Relaxed crystal structures

EuCu3Fe4O12 (Im-3), relaxed in r2SCAN:
{"group": "Im-3", "cell": {"a": 7.297}, "sites": [["Eu", "2a", 0, 0, 0], ["Cu", "6b", 0, 0.5, 0.5], ["Fe", "8c", 0.25, 0.25, 0.25], ["O", "24g", 0, 0.1778, 0.3041]]}

LaCu3Hf4O12 (Im-3), relaxed in r2SCAN:
{"group": "Im-3", "cell": {"a": 7.798}, "sites": [["La", "2a", 0, 0, 0], ["Cu", "6b", 0, 0.5, 0.5], ["Hf", "8c", 0.25, 0.25, 0.25], ["O", "24g", 0, 0.1705, 0.3006]]}

NaCu3Nb4O12 (Im-3), relaxed in r2SCAN:
{"group": "Im-3", "cell": {"a": 7.598}, "sites": [["Na", "2a", 0, 0, 0], ["Cu", "6b", 0, 0.5, 0.5], ["Nb", "8c", 0.25, 0.25, 0.25], ["O", "24g", 0, 0.1839, 0.3007]]}

La3Cu4ThO12 (Im-3), relaxed in r2SCAN:
{"group": "Im-3", "cell": {"a": 7.7}, "sites": [["Th", "2a", 0, 0, 0], ["La", "6b", 0, 0.5, 0.5], ["Cu", "8c", 0.25, 0.25, 0.25], ["O", "24g", 0, 0.2258, 0.2615]]}

SrLa3Cu4O12 (Im-3), relaxed in r2SCAN:
{"group": "Im-3", "cell": {"a": 7.675}, "sites": [["Sr", "2a", 0, 0, 0], ["La", "6b", 0, 0.5, 0.5], ["Cu", "8c", 0.25, 0.25, 0.25], ["O", "24g", 0, 0.2463, 0.2617]]}

Cu3AcTc4O12 (Im-3), relaxed in r2SCAN:
{"group": "Im-3", "cell": {"a": 7.593}, "sites": [["Ac", "2a", 0, 0, 0], ["Cu", "6b", 0, 0.5, 0.5], ["Tc", "8c", 0.25, 0.25, 0.25], ["O", "24g", 0, 0.1797, 0.3048]]}
